Relaxed point defects in MgCdSeS (P3m1)

Each is one defect in a periodic cell, named by the atoms that it adds and removes. Nearby atoms may have rearranged, and its site needn't be the most stable one. Unless it was free, the lattice is the bulk crystal's, which may come from another functional.

One interstitial Cd atom (Cd25Mg24S24Se24, charge +2), relaxed in r2SCAN+rVV10:
97
Lattice="0 0 13.5804 12.4751 7.2025 0 0 14.405 0" pbc="T T T"
Mg 4.172 7.206 0.035
Mg 8.314 7.208 0.036
Mg 6.239 10.794 0.035
Mg 8.327 14.412 0.036
Mg 12.47 14.407 0.036
Mg 10.401 17.999 0.036
S 0.01 2.398 0.637
S 2.081 13.211 0.636
S 4.155 16.801 0.64
S 2.083 5.988 0.676
S 6.243 5.991 0.675
S 10.412 6.01 0.679
S 0.012 9.606 0.674
S 4.152 9.607 0.675
S 8.328 9.609 0.676
S 6.229 13.211 0.674
S 10.397 13.195 0.677
S 8.313 16.813 0.675
Cd 12.387 9.668 3.136
Cd 2.079 13.096 3.134
Cd 4.262 16.861 3.139
Cd 6.269 6.016 3.194
Cd 10.31 5.953 3.183
Cd 2.088 6.12 3.179
Cd 0.006 9.578 3.194
Cd 4.162 9.581 3.195
Cd 8.302 9.62 3.196
Cd 6.342 13.151 3.178
Cd 10.378 13.221 3.197
Cd 8.347 16.825 3.195
Se 4.184 7.186 4.25
Se 8.332 7.228 4.25
Se 6.219 10.803 4.249
Se 12.467 14.387 4.25
Se 10.428 18.007 4.249
Se 0.011 0.01 4.276
Se 2.088 3.605 4.276
Se 2.083 10.769 4.254
Se 10.369 10.827 4.256
Se 4.161 14.403 4.274
Se 8.312 14.434 4.251
Se 6.277 18.027 4.256
Cd 2.095 1.209 5.515
Mg 8.252 7.182 6.82
Mg 4.183 7.272 6.82
Mg 2.081 10.828 6.814
Mg 6.294 10.751 6.819
Mg 10.422 10.791 6.816
Mg 8.392 14.387 6.821
Mg 12.46 14.475 6.82
Mg 6.219 17.991 6.814
Mg 10.349 17.956 6.82
Mg 2.08 3.856 6.941
Mg 12.263 7.082 6.937
Mg 4.378 14.268 6.938
S 0.095 2.351 7.406
S 2.082 13.308 7.404
S 4.066 16.748 7.401
S 6.19 5.978 7.467
S 2.084 6.169 7.526
S 8.365 9.567 7.466
S 4.17 9.658 7.464
S 6.386 13.121 7.524
S 10.452 13.183 7.465
S 8.276 16.772 7.468
S 12.47 16.861 7.466
S 10.261 20.326 7.523
Cd 0.015 2.401 10.004
Cd 6.235 6.008 10.008
Cd 4.174 9.611 10.005
Cd 8.322 9.593 10.007
Cd 2.083 13.215 10
Cd 10.41 13.214 10.007
Cd 4.154 16.799 9.999
Cd 8.323 16.799 10.009
Cd 12.468 16.812 10.007
Cd 10.338 5.969 10.076
Cd 2.087 6.08 10.08
Cd 6.307 13.17 10.079
Se 2.088 3.624 10.985
Se 12.464 7.196 10.984
Se 2.084 10.816 10.994
Se 10.411 10.801 10.995
Se 4.18 14.394 10.984
Se 6.23 18 10.995
Se 4.189 7.231 11.059
Se 8.291 7.21 11.059
Se 6.253 10.774 11.059
Se 8.354 14.415 11.059
Se 12.459 14.431 11.059
Se 10.391 17.979 11.059
Mg 2.085 3.606 13.56
Mg 12.474 7.201 13.558
Mg 2.082 10.795 13.565
Mg 10.392 10.809 13.567
Mg 4.165 14.402 13.56
Mg 6.247 18.009 13.568

One interstitial Mg atom (Cd24Mg25S24Se24, charge +2), relaxed in r2SCAN+rVV10:
97
Lattice="0 0 13.5804 12.4751 7.2025 0 0 14.405 0" pbc="T T T"
Mg 6.252 3.615 0.007
Mg 2.088 10.813 0.006
Mg 10.403 10.82 0.008
Mg 0.006 7.215 0.075
Mg 4.173 7.217 0.063
Mg 8.324 7.217 0.063
Mg 6.247 10.813 0.062
Mg 8.329 14.422 0.077
Mg 10.409 18.016 0.075
S 0.022 2.412 0.663
S 4.16 2.406 0.664
S 2.091 5.988 0.715
S 6.248 6.003 0.695
S 10.429 6.03 0.717
S 0.022 9.62 0.702
S 4.158 9.622 0.695
S 8.336 9.622 0.696
S 2.086 13.23 0.662
S 6.223 13.23 0.716
S 10.403 13.206 0.704
S 8.318 16.827 0.703
Cd 4.264 2.46 3.164
Cd 6.281 6.033 3.216
Cd 10.376 6.004 3.235
Cd 2.098 6.053 3.233
Cd 0.021 9.582 3.225
Cd 4.168 9.585 3.217
Cd 8.3 9.637 3.217
Cd 12.405 9.68 3.164
Cd 2.084 13.12 3.163
Cd 6.277 13.196 3.235
Cd 10.373 13.232 3.227
Cd 8.358 16.846 3.226
Se 0.07 0.057 4.342
Se 2.098 3.547 4.346
Se 6.277 3.636 4.272
Se 0.004 7.182 4.268
Se 4.183 7.19 4.268
Se 8.349 7.241 4.267
Se 2.095 10.788 4.271
Se 6.219 10.822 4.269
Se 10.378 10.832 4.272
Se 8.303 14.446 4.268
Se 4.108 14.45 4.345
Se 10.444 18.03 4.267
Mg 2.093 1.216 5.6
Mg 6.206 3.585 6.826
Mg 8.241 7.185 6.834
Mg 4.188 7.304 6.835
Mg 6.316 10.754 6.837
Mg 10.451 10.792 6.827
Mg 2.086 10.867 6.826
Mg 8.408 14.391 6.833
Mg 12.467 14.501 6.833
Mg 10.344 17.961 6.832
Mg 2.092 3.897 6.973
Mg 12.239 7.078 6.967
Mg 4.411 14.271 6.972
S 0.144 2.339 7.387
S 4.036 2.334 7.387
S 2.088 13.371 7.386
S 6.178 5.982 7.484
S 8.389 9.569 7.486
S 0.001 9.684 7.487
S 4.176 9.692 7.484
S 10.47 13.19 7.487
S 8.272 16.775 7.487
S 10.245 5.921 7.55
S 2.09 6.203 7.552
S 6.41 13.122 7.552
Cd 0.038 2.419 9.998
Cd 6.226 6.021 10.028
Cd 0.005 9.626 10.029
Cd 4.184 9.643 10.028
Cd 8.341 9.596 10.031
Cd 2.08 13.246 9.996
Cd 10.417 13.226 10.029
Cd 4.159 16.802 9.997
Cd 8.33 16.815 10.029
Cd 10.334 5.969 10.106
Cd 2.087 6.113 10.108
Cd 6.334 13.182 10.109
Se 2.103 3.645 10.988
Se 6.227 3.603 11.007
Se 12.461 7.218 10.989
Se 10.433 10.809 11.009
Se 2.09 10.85 11.007
Se 4.189 14.401 10.988
Se 8.289 7.214 11.084
Se 4.191 7.259 11.084
Se 6.274 10.786 11.083
Se 8.37 14.435 11.094
Se 12.457 14.451 11.093
Se 10.4 17.983 11.092
Mg 0.007 0.015 13.571
Mg 2.092 3.616 13.57
Mg 4.169 14.415 13.571
